Relaxed point defects in SnGeO4 (P21/c)

Each is one defect in a periodic cell, named by the atoms that it adds and removes. Nearby atoms may have rearranged, and its site needn't be the most stable one. Unless it was free, the lattice is the bulk crystal's, which may come from another functional.

O in place of one Sn atom (Ge16O65Sn15, charge -4), loosely relaxed in r2SCAN:
96
Lattice="10.9105 0 0.068 -4.2005 0 10.0982 3.355 -9.2391 5.0831" pbc="T T T"
O 1.735 -1.085 0.913
O 7.065 -0.946 0.911
Ge 1.787 -0.128 2.432
Sn 4.432 -2.332 2.549
Sn 10.014 -2.115 2.462
O 3.201 -5.458 3.209
O 3.327 -0.787 3.233
O 8.648 -0.814 3.249
O 8.67 -5.426 3.263
O 6.048 -5.943 3.357
O 11.397 -5.879 3.442
O 6.036 -1.357 3.421
O 0.745 -1.498 3.453
O 1.761 -3.686 4.211
O 7.154 -3.661 4.255
O 4.621 -7.744 4.39
O 4.534 -3.129 4.413
O 9.979 -3.075 4.388
O 9.913 -7.673 4.464
Ge 6.062 -6.949 5.042
Ge 11.537 -6.946 5.087
Sn 3.363 -4.662 5.06
Sn 8.787 -4.558 5.109
Ge 0.629 -2.368 5.066
Ge 6.07 -2.296 5.114
Sn 3.363 -0.01 5.114
Sn 8.819 -0.013 5.088
O 7.6 -6.129 5.759
O 1.977 -5.921 5.761
O 2.194 -1.558 5.752
O 7.65 -1.535 5.751
O 4.987 -5.558 5.937
O -0.45 -0.957 5.885
O 4.967 -0.977 5.944
O 10.344 -5.555 5.996
O 3.297 -7.988 6.295
O 0.667 -3.272 6.748
O 6.116 -7.897 6.765
O 11.481 -7.825 6.829
O 6.13 -3.275 6.771
O 3.476 -3.846 6.937
O 8.892 -8.469 6.981
O 8.899 -3.759 6.986
O 3.376 -9.001 7.367
Ge 10.479 -9.225 7.646
Sn 2.254 -6.893 7.556
Sn 7.737 -6.936 7.621
Ge 5.034 -4.634 7.605
Sn 2.324 -2.33 7.615
Ge -0.425 -0.021 7.579
Ge 10.436 -4.601 7.654
Sn 7.687 -2.202 7.702
O 1.148 -0.801 8.24
O 1.089 -5.406 8.273
O 6.577 -5.431 8.299
O 6.588 -0.706 8.26
O 3.932 -5.996 8.447
O -1.475 -1.382 8.41
O 9.358 -5.967 8.507
O 3.901 -1.361 8.49
O 5.122 -8.299 9.313
O 10.531 -8.282 9.325
O -0.367 -3.667 9.264
O 5.067 -3.711 9.262
O 2.388 -7.675 9.46
O 7.886 -7.723 9.495
O 7.939 -3.164 9.472
O 2.439 -3.119 9.482
Ge 3.998 -6.958 10.103
Sn 1.245 -4.644 10.137
Ge -1.476 -2.292 10.126
Sn 1.268 -0.01 10.112
Ge 9.429 -6.926 10.189
Sn 6.696 -4.586 10.161
Ge 4.015 -2.309 10.173
O 5.538 -1.562 10.703
O 0.074 -6.149 10.819
O 5.531 -6.124 10.812
O 0.153 -1.566 10.769
O 2.906 -5.57 10.955
O 8.311 -5.584 11.025
O 4.033 -7.891 11.801
O 9.465 -7.884 11.806
O -1.343 -3.35 11.788
O 4.055 -3.276 11.848
O 1.407 -8.462 11.95
O 6.821 -8.455 12.044
O 1.412 -3.814 11.973
O 6.871 -3.788 12.007
Sn 0.151 -7.036 12.703
Sn 5.651 -6.924 12.677
Ge 2.959 -4.614 12.651
Ge 8.382 -4.622 12.704
Ge 8.408 -9.207 12.864
O 3.03 -8.294 14.315
O 8.344 -8.13 14.301

O in place of one Sn atom (Ge16O65Sn15, charge -1, atomic moments summing to 0.9 μB), loosely relaxed in r2SCAN:
96
Lattice="10.9105 0 0.068 -4.2005 0 10.0982 3.355 -9.2391 5.0831" pbc="T T T"
Sn 5.444 -0.004 0.054
O 7.059 -0.95 0.919
O 1.744 -1.08 0.979
Sn 9.912 -2.232 2.486
Ge 1.78 -0.1 2.47
Sn 4.435 -2.335 2.565
Ge 7.137 -0.012 2.572
O 8.693 -0.773 3.242
O 3.186 -5.467 3.257
O 8.636 -5.465 3.288
O 3.294 -0.816 3.254
O 6.049 -1.373 3.433
O 0.575 -1.292 3.391
O 5.92 -6.075 3.488
O 11.429 -5.931 3.47
O 1.731 -3.644 4.209
O 7.146 -3.702 4.254
O 4.539 -3.127 4.428
O 9.989 -3.067 4.394
O 9.939 -7.699 4.478
O 4.409 -7.695 4.615
Sn 3.35 -4.613 5.091
Sn 8.8 -4.552 5.125
Ge 0.614 -2.292 5.053
Ge 6.073 -2.312 5.12
Sn 8.789 -0.016 5.119
Ge 6.116 -6.918 5.151
Ge 11.486 -6.888 5.151
O 3.546 -8.629 5.351
O 2.13 -6.086 5.752
O 7.646 -6.106 5.798
O 7.641 -1.551 5.767
O 2.159 -1.51 5.751
O -0.492 -0.956 5.92
O 4.958 -0.982 5.936
O 4.978 -5.574 5.98
O 10.398 -5.541 6.005
O 3.6 -8.349 6.746
O 0.67 -3.255 6.736
O 6.186 -7.899 6.775
O 11.585 -7.874 6.79
O 6.129 -3.27 6.785
O 8.943 -8.434 7
O 3.47 -3.826 6.957
O 8.915 -3.759 6.996
Sn 2.261 -6.901 7.589
Ge -0.456 -4.567 7.608
Ge 5.034 -4.612 7.631
Sn 2.293 -2.309 7.626
Ge -0.442 -0.021 7.607
Sn 7.78 -6.913 7.66
Sn 7.687 -2.216 7.725
Ge 5.053 -0.054 7.669
O 1.1 -5.4 8.275
O 6.569 -5.433 8.314
O 1.127 -0.776 8.275
O 6.587 -0.685 8.266
O 3.905 -5.991 8.46
O 9.38 -5.942 8.527
O -1.506 -1.357 8.457
O 3.903 -1.347 8.486
O 5.109 -8.286 9.239
O 10.549 -8.266 9.317
O 5.073 -3.696 9.285
O -0.358 -3.646 9.277
O 2.459 -7.783 9.407
O 7.894 -7.719 9.511
O 2.447 -3.107 9.496
O 7.924 -3.144 9.509
Ge 3.991 -6.959 10.121
Sn 1.248 -4.626 10.148
Sn 6.714 -9.236 10.179
Ge 9.437 -6.915 10.187
Sn 6.702 -4.605 10.172
Ge -1.479 -2.295 10.152
Ge 4.021 -2.286 10.168
O 0.076 -6.145 10.821
O 5.521 -6.146 10.825
O 0.145 -1.57 10.795
O 5.517 -1.523 10.769
O 2.864 -5.626 11.004
O 8.315 -5.591 11.044
O 4.025 -7.914 11.803
O 9.461 -7.892 11.807
O -1.346 -3.355 11.802
O 4.031 -3.304 11.847
O 1.366 -8.452 12.009
O 6.838 -8.46 12.041
O 1.387 -3.886 12.032
O 6.855 -3.826 12.036
Ge -2.516 -4.617 12.636
Sn 0.11 -7.014 12.69
Sn 5.639 -6.954 12.69
Ge 2.966 -4.616 12.656
O 8.348 -8.073 14.22
O 2.962 -8.286 14.367

O in place of one Sn atom (Ge16O65Sn15, charge -3, atomic moments summing to 0.9 μB), loosely relaxed in r2SCAN:
96
Lattice="10.9105 0 0.068 -4.2005 0 10.0982 3.355 -9.2391 5.0831" pbc="T T T"
O 1.744 -1.09 0.929
O 7.069 -0.955 0.913
Sn 4.44 -2.338 2.548
Sn 9.908 -2.256 2.492
Ge 1.813 -0.168 2.453
Ge 7.14 -0.005 2.561
O 3.187 -5.47 3.234
O 8.681 -0.8 3.24
O 8.66 -5.443 3.267
O 3.315 -0.831 3.265
O 6.025 -5.974 3.381
O 11.396 -5.879 3.443
O 0.62 -1.403 3.411
O 6.046 -1.362 3.421
O 1.749 -3.642 4.185
O 7.154 -3.671 4.252
O 4.621 -7.801 4.406
O 4.541 -3.13 4.411
O 9.977 -3.098 4.4
O 9.928 -7.685 4.459
Ge 0.618 -2.33 5.048
Ge 6.065 -6.966 5.059
Ge 11.54 -6.935 5.067
Sn 3.346 -4.626 5.063
Sn 8.773 -4.579 5.12
Ge 6.066 -2.295 5.121
Sn 3.372 -0.006 5.123
Sn 8.806 -0.017 5.097
O 2.172 -1.538 5.745
O 7.593 -6.137 5.765
O 1.972 -5.91 5.775
O 7.647 -1.539 5.752
O 4.975 -5.561 5.927
O -0.47 -0.964 5.891
O 4.962 -0.983 5.944
O 10.335 -5.571 6.01
O 3.637 -7.702 6.34
O 0.661 -3.268 6.733
O 6.165 -7.937 6.762
O 11.564 -7.862 6.802
O 6.132 -3.284 6.768
O 3.472 -3.832 6.937
O 8.938 -8.449 6.978
O 8.886 -3.756 6.986
O 3.442 -8.812 7.132
Sn 7.754 -6.941 7.626
Sn 2.196 -6.844 7.577
Ge 5.032 -4.628 7.596
Sn 2.308 -2.322 7.613
Ge -0.434 -0.021 7.584
Ge 10.42 -4.578 7.651
Sn 7.678 -2.202 7.704
O 1.137 -0.801 8.246
O 6.561 -5.451 8.292
O 1.057 -5.379 8.291
O 6.577 -0.72 8.27
O 3.898 -5.991 8.437
O -1.491 -1.37 8.419
O 9.354 -5.955 8.519
O 3.893 -1.355 8.5
O 5.118 -8.311 9.28
O 10.548 -8.27 9.309
O 5.069 -3.712 9.257
O -0.374 -3.649 9.264
O 2.42 -7.733 9.407
O 7.895 -7.73 9.495
O 7.93 -3.158 9.477
O 2.443 -3.121 9.483
Ge 3.991 -6.968 10.096
Sn 6.701 -4.603 10.145
Ge -1.48 -2.293 10.129
Sn 1.27 -0.01 10.119
Ge 9.433 -6.927 10.194
Sn 1.233 -4.626 10.155
Ge 4.024 -2.305 10.165
O 0.073 -6.149 10.827
O 5.522 -6.136 10.802
O 0.153 -1.564 10.777
O 5.532 -1.577 10.762
O 2.878 -5.608 10.959
O 8.311 -5.593 11.024
O 4.037 -7.907 11.786
O 9.468 -7.891 11.81
O -1.342 -3.36 11.787
O 4.019 -3.321 11.844
O 1.403 -8.45 11.954
O 1.398 -3.842 11.996
O 6.866 -3.818 12
O 6.836 -8.453 12.054
Sn 0.137 -7.04 12.717
Sn 5.646 -6.932 12.673
Ge 2.937 -4.651 12.663
Ge 8.386 -4.627 12.694
Ge 8.412 -9.207 12.882
O 3.031 -8.289 14.315
O 8.378 -8.127 14.328

O in place of one Sn atom (Ge16O65Sn15, charge +1, atomic moments summing to 0.9 μB), loosely relaxed in r2SCAN:
96
Lattice="10.9105 0 0.068 -4.2005 0 10.0982 3.355 -9.2391 5.0831" pbc="T T T"
Sn 5.443 0.001 0.046
O 7.071 -0.969 0.911
O 1.67 -1.157 1.034
Ge 1.675 -4.618 2.542
Sn 9.907 -2.258 2.506
Sn 4.439 -2.315 2.561
Ge 1.757 -0.023 2.556
Ge 7.137 -0.012 2.574
O 3.212 -5.425 3.23
O 3.273 -0.805 3.243
O 8.701 -0.783 3.225
O 8.645 -5.439 3.28
O 6.047 -1.36 3.436
O 0.57 -1.289 3.383
O 5.938 -6.053 3.483
O 11.468 -5.985 3.462
O 1.718 -3.652 4.202
O 7.147 -3.682 4.244
O 4.531 -3.107 4.424
O 9.983 -3.066 4.404
O 9.939 -7.698 4.484
O 4.444 -7.698 4.622
Ge 6.134 -6.901 5.15
Sn 3.35 -4.605 5.09
Sn 8.785 -4.549 5.126
Ge 0.61 -2.299 5.061
Ge 6.072 -2.311 5.117
Sn 3.36 -0.001 5.098
Sn 8.801 -0.013 5.115
Ge 11.456 -6.867 5.184
O 3.714 -8.692 5.369
O 2.134 -6.092 5.742
O 2.157 -1.514 5.738
O 7.656 -6.109 5.805
O 7.625 -1.526 5.79
O -0.497 -0.96 5.926
O 4.979 -5.576 5.977
O 10.393 -5.537 5.994
O 4.96 -0.979 5.95
O 0.666 -3.263 6.733
O 3.636 -8.353 6.77
O 6.191 -7.925 6.766
O 11.599 -7.888 6.78
O 6.13 -3.27 6.784
O 8.949 -8.446 6.995
O 3.474 -3.821 6.957
O 8.923 -3.77 6.997
Sn 2.274 -6.894 7.581
Ge 5.032 -4.613 7.628
Sn 2.283 -2.309 7.608
Ge 5.019 -0.052 7.635
Ge -0.441 -0.005 7.601
Sn 7.786 -6.924 7.661
Ge 10.462 -4.587 7.664
Sn 7.696 -2.259 7.706
O 1.101 -5.41 8.267
O 6.566 -5.439 8.308
O 1.112 -0.787 8.274
O 6.531 -0.746 8.356
O 3.909 -5.979 8.469
O 9.385 -5.953 8.526
O -1.54 -1.342 8.475
O 3.893 -1.337 8.489
O 5.112 -8.267 9.269
O 10.557 -8.275 9.317
O -0.346 -3.668 9.267
O 5.093 -3.668 9.298
O 2.469 -7.78 9.4
O 7.899 -7.723 9.52
O 2.431 -3.116 9.476
O 7.913 -3.143 9.514
Ge 3.984 -6.944 10.132
Sn 1.263 -4.648 10.139
Ge -1.432 -2.355 10.08
Ge 3.985 -2.319 10.139
Ge 9.449 -6.931 10.184
Sn 6.714 -4.642 10.166
O 0.08 -6.157 10.814
O 5.521 -6.149 10.834
O 0.102 -1.544 10.789
O 5.473 -1.424 10.752
O 2.869 -5.613 11.014
O 8.34 -5.589 11.05
O 4.015 -7.906 11.806
O 9.48 -7.928 11.842
O -1.414 -3.266 11.796
O 4.048 -3.283 11.819
O 1.349 -8.463 12.021
O 6.822 -8.464 12.036
O 1.378 -3.868 12.014
O 6.837 -3.837 12.03
Sn 0.134 -6.983 12.683
Sn 5.626 -6.959 12.698
Ge 2.951 -4.611 12.662
O 8.357 -8.032 14.191
O 2.961 -8.284 14.364

Ge in place of one O atom (Ge17O63Sn16, charge +2), loosely relaxed in r2SCAN:
96
Lattice="10.9105 0 0.068 -4.2005 0 10.0982 3.355 -9.2391 5.0831" pbc="T T T"
O 4.077 -1.202 0.803
O 7.086 -0.973 0.934
Ge 1.674 -4.599 2.541
Ge 7.14 -4.575 2.578
Sn 4.375 -2.337 2.62
Sn 9.81 -2.337 2.602
Ge 7.106 -0.001 2.604
O 3.243 -5.372 3.19
O 8.68 -5.382 3.255
O 8.671 -0.789 3.254
O 6.026 -5.935 3.396
O 0.516 -1.395 3.435
O 6.012 -1.343 3.439
O 3.249 -0.891 3.392
O 11.48 -5.925 3.476
O 1.753 -3.633 4.203
O 7.2 -3.642 4.239
O 4.465 -7.658 4.417
O 9.976 -7.647 4.456
O 4.577 -3.165 4.454
O 10.007 -3.098 4.47
Ge 6.078 -6.777 5.025
Ge 11.526 -6.881 5.145
Sn 3.34 -4.634 5.084
Sn 8.836 -4.577 5.107
Ge 0.645 -2.321 5.1
Ge 6.092 -2.323 5.11
Sn 14.155 -9.174 5.15
O 2.171 -6.139 5.752
O 7.652 -6.094 5.766
O 2.195 -1.513 5.759
O 7.643 -1.534 5.764
O -0.442 -0.932 5.878
O 4.967 -5.606 5.987
O 10.422 -5.571 6.014
O 5.009 -0.976 5.994
Ge 6.195 -8.927 6.198
O 0.701 -3.266 6.734
O 11.529 -7.863 6.817
O 6.148 -3.302 6.775
O 8.866 -8.442 6.943
O 3.367 -8.469 6.979
O 3.489 -3.862 6.956
O 8.929 -3.857 7.003
Ge -0.399 -0.039 7.548
Sn 2.257 -6.915 7.634
Sn 7.989 -6.752 7.627
Ge -0.375 -4.558 7.576
Ge 5.031 -4.641 7.638
Sn 2.356 -2.333 7.594
Sn 7.737 -2.297 7.628
Ge 4.812 -9.208 8
O 1.157 -0.849 8.246
O 6.558 -5.512 8.299
O 1.158 -5.357 8.266
O -1.448 -1.469 8.315
O 6.576 -0.771 8.31
O 3.928 -6.001 8.497
O 3.932 -1.335 8.504
O 9.492 -5.889 8.582
O 10.528 -8.271 9.337
O 5.106 -3.678 9.282
O -0.285 -3.604 9.275
O 7.899 -3.192 9.441
O 5.071 -8.264 9.509
O 2.426 -7.718 9.498
O 7.909 -7.675 9.46
O 2.443 -3.083 9.486
Ge -1.481 -2.398 10.001
Sn 1.42 -0.019 10.038
Sn 1.281 -4.621 10.143
Ge 4.012 -2.333 10.135
Sn 6.797 -9.231 10.217
Sn 12.152 -9.238 10.208
Ge 3.94 -6.887 10.218
Ge 9.446 -6.925 10.223
Sn 6.709 -4.641 10.168
O -2.569 -0.929 10.548
O 0.093 -6.133 10.795
O 5.506 -6.091 10.846
O 5.545 -1.535 10.828
O 2.866 -5.553 11.029
O 8.336 -5.573 11.049
O -1.424 -3.207 11.731
O 4.033 -3.274 11.802
O 9.481 -7.887 11.857
O 4.012 -7.84 11.884
O 1.372 -8.471 12.014
O 1.385 -3.766 11.979
O 6.853 -3.791 12.017
O 6.852 -8.423 12.054
Sn 0.19 -6.941 12.643
Ge 8.392 -9.236 12.718
Sn 5.672 -6.884 12.683
O 2.997 -8.387 14.314
O 8.381 -8.252 14.373

Ge in place of one O atom (Ge17O63Sn16, charge +4), loosely relaxed in r2SCAN:
96
Lattice="10.9105 0 0.068 -4.2005 0 10.0982 3.355 -9.2391 5.0831" pbc="T T T"
O 7.067 -0.969 0.918
O 1.637 -0.926 0.878
Ge 12.561 -4.617 2.627
Sn 4.408 -2.356 2.559
Sn 9.753 -2.385 2.611
Ge 1.571 -0.415 2.628
Ge 7.11 -0.037 2.589
O 3.21 -5.412 3.23
O 8.662 -5.426 3.233
O 3.237 -0.794 3.187
O 6.014 -5.922 3.309
O 8.682 -0.786 3.254
O 6.003 -1.353 3.426
O 11.467 -5.958 3.48
O 0.442 -1.441 3.455
O 1.708 -3.659 4.236
O 7.191 -3.666 4.229
O 4.575 -7.674 4.44
O 4.546 -3.153 4.435
O 9.978 -7.732 4.456
O 9.967 -3.125 4.486
Ge 6.195 -6.852 4.82
Sn 3.358 -9.214 5.068
Ge 11.53 -6.937 5.114
Sn 3.307 -4.632 5.096
Sn 8.818 -4.624 5.101
Ge 0.59 -2.356 5.132
Ge 6.088 -2.295 5.07
Sn 8.778 -0.006 5.133
O 2.146 -1.472 5.709
O 2.178 -6.174 5.781
O 7.607 -6.163 5.752
O 7.63 -1.526 5.762
O -0.51 -0.98 5.933
O 4.979 -0.969 5.94
O 4.995 -5.66 6.046
O 10.4 -5.615 6.027
O 11.557 -7.942 6.775
O 0.696 -3.264 6.758
O 6.186 -3.228 6.752
O 3.483 -3.792 6.939
O 8.895 -8.478 6.972
O 3.671 -8.318 6.983
O 8.909 -3.864 6.995
Ge 5.242 -7.074 7.485
Sn 8.001 -6.824 7.61
Ge -0.402 -4.57 7.584
Ge 5.064 -4.326 7.631
Sn 7.813 -2.268 7.638
Sn 2.316 -2.247 7.592
Ge -0.44 -0.027 7.579
Ge 5.041 0 7.614
Sn 2.129 -6.975 7.652
O 6.497 -5.473 8.267
O 1.152 -5.363 8.268
O 1.115 -0.775 8.254
O 6.602 -0.776 8.297
O 3.989 -6.055 8.397
O -1.522 -1.336 8.475
O 3.953 -1.334 8.47
O 9.456 -5.903 8.57
O 5.087 -8.272 9.175
O 10.542 -8.259 9.305
O -0.364 -3.638 9.254
O 5.103 -3.627 9.32
O 2.453 -3.077 9.443
O 2.44 -7.744 9.481
O 7.885 -7.671 9.463
O 7.881 -3.106 9.503
Sn 6.754 -9.221 10.147
Sn 1.24 -4.57 10.126
Ge -1.454 -2.347 10.107
Ge 3.974 -2.251 10.146
Sn 1.275 -0.041 10.119
Ge 9.441 -6.92 10.209
Sn 6.716 -4.634 10.184
Ge 3.894 -6.921 10.268
O 5.519 -6.183 10.787
O 0.083 -6.125 10.782
O 0.065 -1.525 10.802
O 5.536 -1.472 10.869
O 2.878 -5.541 10.954
O 8.323 -5.584 11.054
O 4.021 -7.902 11.84
O 9.482 -7.907 11.83
O 4.01 -3.273 11.774
O -1.463 -3.243 11.811
O 1.374 -8.44 12.011
O 6.843 -8.447 12.014
O 1.393 -3.817 11.98
O 6.804 -3.835 12.044
Sn 0.147 -6.936 12.629
Ge 2.949 -4.578 12.637
Sn 5.676 -6.935 12.688
O 2.983 -8.292 14.368
O 8.466 -8.256 14.365

Ge in place of one O atom (Ge17O63Sn16, charge +6), loosely relaxed in r2SCAN:
96
Lattice="10.9105 0 0.068 -4.2005 0 10.0982 3.355 -9.2391 5.0831" pbc="T T T"
O 7.035 -1.016 0.945
O 1.617 -0.94 0.87
Ge 12.544 -4.62 2.625
Ge 7.147 -4.535 2.569
Sn 4.388 -2.403 2.571
Sn 9.762 -2.384 2.612
Ge 1.599 -0.448 2.597
Ge 7.095 -0.075 2.599
O 8.619 -5.484 3.245
O 3.212 -0.932 3.229
O 5.956 -5.84 3.349
O 3.161 -5.452 3.256
O 8.649 -0.826 3.272
O 11.413 -5.92 3.529
O 0.403 -1.348 3.476
O 5.954 -1.329 3.456
O 1.73 -3.595 4.189
O 7.246 -3.631 4.222
O 9.998 -7.78 4.436
O 4.609 -7.706 4.408
O 4.592 -3.242 4.442
O 10.01 -3.156 4.465
Ge 6.216 -6.869 4.755
Sn 3.514 -0.011 5.021
Ge 11.532 -6.969 5.104
Sn 3.236 -4.629 5.09
Sn 8.846 -4.638 5.084
Ge 0.596 -2.326 5.118
Ge 6.108 -2.307 5.054
Sn 8.775 -0.021 5.138
O 2.135 -1.401 5.703
O 2.127 -6.153 5.833
O 7.556 -6.192 5.783
O 7.609 -1.501 5.777
O -0.542 -1.027 5.963
O 4.983 -1.039 5.972
O 5.002 -5.841 6.14
O 10.307 -5.712 6.113
O 11.569 -8.018 6.731
O 0.764 -3.303 6.705
O 6.275 -3.296 6.705
O 3.526 -3.784 6.907
O 8.891 -8.481 6.965
O 3.762 -8.213 6.961
O 8.928 -3.844 6.969
Sn 8.206 -6.744 7.582
Ge -0.386 -4.514 7.58
Ge 5.1 -4.215 7.624
Sn 7.838 -2.251 7.634
Sn 2.33 -2.226 7.576
Ge -0.447 -0.046 7.577
Ge 5.056 -0.008 7.61
Sn 2.004 -7.001 7.702
Ge 4.963 -6.875 7.656
O 6.387 -5.68 8.219
O 1.103 -5.363 8.302
O 1.096 -0.805 8.261
O 6.588 -0.807 8.309
O -1.554 -1.295 8.505
O 3.952 -1.32 8.481
O 3.777 -5.935 8.565
O 9.435 -5.757 8.688
O 5.349 -8.207 8.806
O -0.31 -3.53 9.198
O 10.613 -8.186 9.254
O 5.182 -3.611 9.303
O 7.955 -7.681 9.4
O 2.508 -3.112 9.41
O 2.532 -7.836 9.469
O 7.906 -3.165 9.47
Sn 1.202 -4.508 10.134
Ge -1.455 -2.351 10.103
Sn 1.277 -0.069 10.119
Ge 9.448 -6.911 10.231
Sn 6.725 -4.667 10.194
Ge 3.971 -2.232 10.16
Ge 3.756 -6.822 10.397
O 5.455 -6.19 10.767
O 0.054 -6.066 10.811
O 0.029 -1.498 10.833
O 5.527 -1.439 10.883
O 2.757 -5.53 11.05
O 8.255 -5.661 11.105
O 4.056 -3.313 11.743
O 9.526 -7.952 11.798
O 4.043 -7.939 11.818
O -1.442 -3.309 11.762
O 1.412 -8.394 11.987
O 6.888 -8.43 11.958
O 6.816 -3.818 12.025
O 1.435 -3.745 11.966
Sn 0.139 -6.93 12.626
Sn 5.695 -6.958 12.678
O 3.014 -8.284 14.343
O 8.497 -8.223 14.335
Sn -0.841 -9.198 15.154

Ge in place of one O atom (Ge17O63Sn16, charge +3, atomic moments summing to 0.8 μB), loosely relaxed in r2SCAN:
96
Lattice="10.9105 0 0.068 -4.2005 0 10.0982 3.355 -9.2391 5.0831" pbc="T T T"
O 1.665 -0.943 0.603
O 4.144 -1.262 0.765
O 7.13 -0.992 0.96
Ge 7.146 -4.564 2.56
Ge 12.579 -4.612 2.608
Sn 4.377 -2.337 2.609
Sn 9.808 -2.348 2.601
Ge 7.119 0 2.615
O 3.237 -5.381 3.207
O 8.668 -5.391 3.262
O 3.21 -0.793 3.258
O 8.674 -0.798 3.264
O 6.017 -5.92 3.355
O 0.502 -1.396 3.44
O 5.988 -1.327 3.446
O 11.482 -5.933 3.477
O 1.736 -3.631 4.195
O 7.181 -3.65 4.238
O 4.535 -7.679 4.432
O 9.986 -7.653 4.454
O 4.539 -3.129 4.455
O 9.995 -3.099 4.472
Ge 6.058 -6.683 4.987
Sn 14.19 -9.191 5.149
Ge 11.538 -6.884 5.146
Sn 3.314 -4.609 5.089
Sn 8.826 -4.581 5.11
Ge 0.627 -2.328 5.108
Ge 6.082 -2.319 5.111
Sn 8.796 -0.002 5.133
O 2.198 -1.516 5.729
O 2.177 -6.136 5.758
O 7.622 -6.106 5.768
O 7.633 -1.533 5.768
O -0.456 -0.945 5.901
O 4.954 -5.593 5.978
O 10.415 -5.578 6.01
O 4.995 -0.977 5.991
Ge 6.353 -8.969 6.121
O 0.702 -3.265 6.737
O 11.554 -7.872 6.816
O 6.14 -3.302 6.772
O 8.887 -8.454 6.924
O 3.43 -8.438 6.967
O 3.488 -3.852 6.961
O 8.927 -3.851 7.001
Sn 2.259 -6.907 7.64
Sn 7.966 -6.786 7.629
Ge -0.385 -4.572 7.571
Ge 5.028 -4.636 7.645
Sn 2.353 -2.317 7.585
Sn 7.732 -2.305 7.631
Ge -0.42 -0.04 7.562
Ge 4.767 -9.208 8.002
O 1.137 -0.827 8.243
O 6.556 -5.511 8.296
O 1.149 -5.359 8.266
O 6.579 -0.77 8.309
O -1.489 -1.427 8.373
O 3.923 -5.993 8.498
O 3.916 -1.311 8.513
O 9.475 -5.904 8.568
O 10.536 -8.269 9.338
O 5.108 -3.673 9.281
O -0.301 -3.615 9.262
O 5.072 -8.253 9.49
O 2.439 -7.738 9.49
O 7.913 -7.693 9.46
O 7.881 -3.177 9.455
O 2.436 -3.063 9.481
Ge -1.486 -2.43 10.015
Sn 1.505 -0.059 10.035
Sn 1.276 -4.612 10.138
Ge 4.027 -2.339 10.129
Sn 6.791 -9.235 10.193
Ge 3.928 -6.882 10.224
Ge 9.45 -6.921 10.214
Sn 6.707 -4.65 10.167
O 0.091 -6.128 10.794
O 5.497 -6.101 10.846
O 5.564 -1.535 10.831
O 8.334 -5.58 11.044
O 2.863 -5.548 11.019
O -1.412 -3.228 11.738
O 4.046 -3.286 11.792
O 9.478 -7.891 11.851
O 3.99 -7.84 11.914
O 1.369 -8.466 12.025
O 6.843 -8.426 12.042
O 1.394 -3.755 11.972
O 6.852 -3.801 12.017
Sn 0.17 -6.943 12.64
Ge 8.387 -9.227 12.718
Sn 5.675 -6.885 12.683
O 2.953 -8.391 14.439
O 8.415 -8.244 14.377

Ge in place of one O atom (Ge17O63Sn16, charge +5, atomic moments summing to 0.7 μB), loosely relaxed in r2SCAN:
96
Lattice="10.9105 0 0.068 -4.2005 0 10.0982 3.355 -9.2391 5.0831" pbc="T T T"
O 7.052 -0.998 0.932
O 1.62 -0.943 0.877
Ge 7.147 -4.564 2.548
Ge 12.553 -4.618 2.628
Sn 4.397 -2.37 2.564
Sn 9.754 -2.386 2.61
Ge 1.574 -0.43 2.615
Ge 7.107 -0.058 2.593
O 8.635 -5.462 3.244
O 3.183 -5.435 3.245
O 3.231 -0.82 3.185
O 5.981 -5.881 3.33
O 8.663 -0.811 3.268
O 5.976 -1.339 3.443
O 11.435 -5.934 3.51
O 0.413 -1.394 3.468
O 1.723 -3.621 4.21
O 7.218 -3.645 4.219
O 9.991 -7.761 4.445
O 4.589 -7.685 4.434
O 4.566 -3.194 4.433
O 9.993 -3.151 4.473
Ge 6.205 -6.864 4.787
Ge 11.529 -6.954 5.113
Sn 3.275 -4.631 5.094
Sn 8.824 -4.632 5.092
Ge 0.592 -2.339 5.122
Ge 6.093 -2.304 5.064
Sn 8.772 -0.008 5.136
O 2.137 -1.431 5.703
O 2.151 -6.161 5.802
O 7.572 -6.171 5.77
O 7.616 -1.513 5.77
O -0.534 -1.008 5.949
O 4.975 -1 5.952
O 4.987 -5.729 6.108
O 10.347 -5.672 6.075
O 0.73 -3.285 6.725
O 6.223 -3.269 6.732
O 11.574 -7.981 6.758
O 3.497 -3.774 6.915
O 8.902 -8.479 6.962
O 3.735 -8.267 6.975
O 8.918 -3.86 6.983
Ge 5.145 -6.985 7.586
Sn 8.123 -6.78 7.591
Ge -0.387 -4.54 7.583
Ge 5.064 -4.29 7.62
Sn 7.82 -2.265 7.636
Sn 2.324 -2.234 7.581
Ge -0.445 -0.035 7.575
Ge 5.047 -0.005 7.612
Sn 2.09 -6.98 7.669
O 6.446 -5.598 8.246
O 1.135 -5.363 8.283
O 1.1 -0.795 8.255
O 6.593 -0.794 8.303
O 3.901 -5.997 8.468
O -1.544 -1.315 8.49
O 3.95 -1.322 8.476
O 9.459 -5.826 8.638
O 5.16 -8.23 9.064
O -0.329 -3.579 9.225
O 10.567 -8.228 9.282
O 5.147 -3.622 9.3
O 7.917 -7.671 9.426
O 2.484 -3.098 9.423
O 2.474 -7.782 9.474
O 7.898 -3.148 9.483
Sn 6.801 -9.225 10.126
Sn 1.226 -4.545 10.13
Ge -1.456 -2.35 10.104
Ge 3.977 -2.248 10.147
Sn 1.278 -0.06 10.115
Ge 9.446 -6.918 10.227
Sn 6.719 -4.65 10.19
Ge 3.84 -6.876 10.315
O 5.49 -6.174 10.787
O 0.069 -6.095 10.799
O 0.046 -1.509 10.816
O 5.529 -1.457 10.875
O 2.826 -5.543 10.995
O 8.289 -5.624 11.083
O 4.038 -7.927 11.818
O 9.508 -7.935 11.817
O -1.45 -3.274 11.787
O 4.037 -3.302 11.753
O 1.392 -8.416 12.001
O 6.868 -8.431 11.986
O 1.413 -3.781 11.973
O 6.815 -3.82 12.034
Sn 0.145 -6.931 12.628
Sn 5.682 -6.946 12.684
O 8.485 -8.237 14.35
O 3.003 -8.285 14.351
Sn -0.841 -9.211 15.16
